Relaxed structures: Sc3SiC

In Sc3SiC, every Sc atom was replaced by Y, Zr or Hf. Each began in the structure of Sc3SiC, and the atoms and the lattice relaxed within its symmetry.

Sc3SiC (Pm-3m), relaxed in AM05 (VASP):
{"group": "Pm-3m", "cell": {"a": 4.384}, "sites": [["C", "1b", 0.5, 0.5, 0.5], ["Sc", "3c", 0, 0.5, 0.5], ["Si", "1a", 0, 0, 0]]}

Sc3SiC (Pm-3m), relaxed in OFR2 (VASP):
{"group": "Pm-3m", "cell": {"a": 4.404}, "sites": [["C", "1b", 0.5, 0.5, 0.5], ["Sc", "3c", 0, 0.5, 0.5], ["Si", "1a", 0, 0, 0]]}

Y3SiC (Pm-3m), unstable to distortion according to a learned potential, relaxed in AM05 (VASP):
{"group": "Pm-3m", "cell": {"a": 4.747}, "sites": [["C", "1b", 0.5, 0.5, 0.5], ["Si", "1a", 0, 0, 0], ["Y", "3c", 0, 0.5, 0.5]]}

Y3SiC (Pm-3m), unstable to distortion according to a learned potential, relaxed in OFR2 (VASP):
{"group": "Pm-3m", "cell": {"a": 4.767}, "sites": [["C", "1b", 0.5, 0.5, 0.5], ["Si", "1a", 0, 0, 0], ["Y", "3c", 0, 0.5, 0.5]]}

Y3SiC (Pm-3m), unstable to distortion according to a learned potential, relaxed in LDA (SIESTA):
{"group": "Pm-3m", "cell": {"a": 4.717}, "sites": [["C", "1b", 0.5, 0.5, 0.5], ["Si", "1a", 0, 0, 0], ["Y", "3c", 0, 0.5, 0.5]]}

Zr3SiC (Pm-3m), unstable to distortion according to a learned potential, relaxed in AM05 (VASP):
{"group": "Pm-3m", "cell": {"a": 4.427}, "sites": [["C", "1b", 0.5, 0.5, 0.5], ["Si", "1a", 0, 0, 0], ["Zr", "3c", 0, 0.5, 0.5]]}

Zr3SiC (Pm-3m), unstable to distortion according to a learned potential, relaxed in OFR2 (VASP):
{"group": "Pm-3m", "cell": {"a": 4.45}, "sites": [["C", "1b", 0.5, 0.5, 0.5], ["Si", "1a", 0, 0, 0], ["Zr", "3c", 0, 0.5, 0.5]]}

Zr3SiC (Pm-3m), unstable to distortion according to a learned potential, relaxed in HSE06 (our DFT code):
{"group": "Pm-3m", "cell": {"a": 4.451}, "sites": [["C", "1b", 0.5, 0.5, 0.5], ["Si", "1a", 0, 0, 0], ["Zr", "3c", 0, 0.5, 0.5]]}

Zr3SiC (Pm-3m), unstable to distortion according to a learned potential, relaxed in LDA (SIESTA):
{"group": "Pm-3m", "cell": {"a": 4.411}, "sites": [["C", "1b", 0.5, 0.5, 0.5], ["Si", "1a", 0, 0, 0], ["Zr", "3c", 0, 0.5, 0.5]]}

Hf3SiC (Pm-3m), unstable to distortion according to a learned potential, relaxed in AM05 (VASP):
{"group": "Pm-3m", "cell": {"a": 4.369}, "sites": [["C", "1b", 0.5, 0.5, 0.5], ["Hf", "3c", 0, 0.5, 0.5], ["Si", "1a", 0, 0, 0]]}

Hf3SiC (Pm-3m), unstable to distortion according to a learned potential, relaxed in r2SCAN (our DFT code):
{"group": "Pm-3m", "cell": {"a": 4.402}, "sites": [["C", "1b", 0.5, 0.5, 0.5], ["Hf", "3c", 0, 0.5, 0.5], ["Si", "1a", 0, 0, 0]]}

Hf3SiC (Pm-3m), unstable to distortion according to a learned potential, relaxed in OFR2 (VASP):
{"group": "Pm-3m", "cell": {"a": 4.383}, "sites": [["C", "1b", 0.5, 0.5, 0.5], ["Hf", "3c", 0, 0.5, 0.5], ["Si", "1a", 0, 0, 0]]}

Hf3SiC (Pm-3m), unstable to distortion according to a learned potential, relaxed in HSE06 (our DFT code):
{"group": "Pm-3m", "cell": {"a": 4.407}, "sites": [["C", "1b", 0.5, 0.5, 0.5], ["Hf", "3c", 0, 0.5, 0.5], ["Si", "1a", 0, 0, 0]]}

Y3SiC (Pm-3m), held on the lattice of Sc3SiC, relaxed in AM05 (VASP):
{"group": "Pm-3m", "cell": {"a": 4.384}, "sites": [["C", "1b", 0.5, 0.5, 0.5], ["Si", "1a", 0, 0, 0], ["Y", "3c", 0, 0.5, 0.5]]}

Y3SiC (Pm-3m), held on the lattice of Sc3SiC, relaxed in OFR2 (VASP):
{"group": "Pm-3m", "cell": {"a": 4.404}, "sites": [["C", "1b", 0.5, 0.5, 0.5], ["Si", "1a", 0, 0, 0], ["Y", "3c", 0, 0.5, 0.5]]}

Y3SiC (Pm-3m), held on the lattice of Sc3SiC, relaxed in HSE06 (our DFT code):
{"group": "Pm-3m", "cell": {"a": 4.41}, "sites": [["C", "1b", 0.5, 0.5, 0.5], ["Si", "1a", 0, 0, 0], ["Y", "3c", 0, 0.5, 0.5]]}

Y3SiC (Pm-3m), held on the lattice of Sc3SiC, relaxed in LDA (SIESTA):
{"group": "Pm-3m", "cell": {"a": 4.348}, "sites": [["C", "1b", 0.5, 0.5, 0.5], ["Si", "1a", 0, 0, 0], ["Y", "3c", 0, 0.5, 0.5]]}
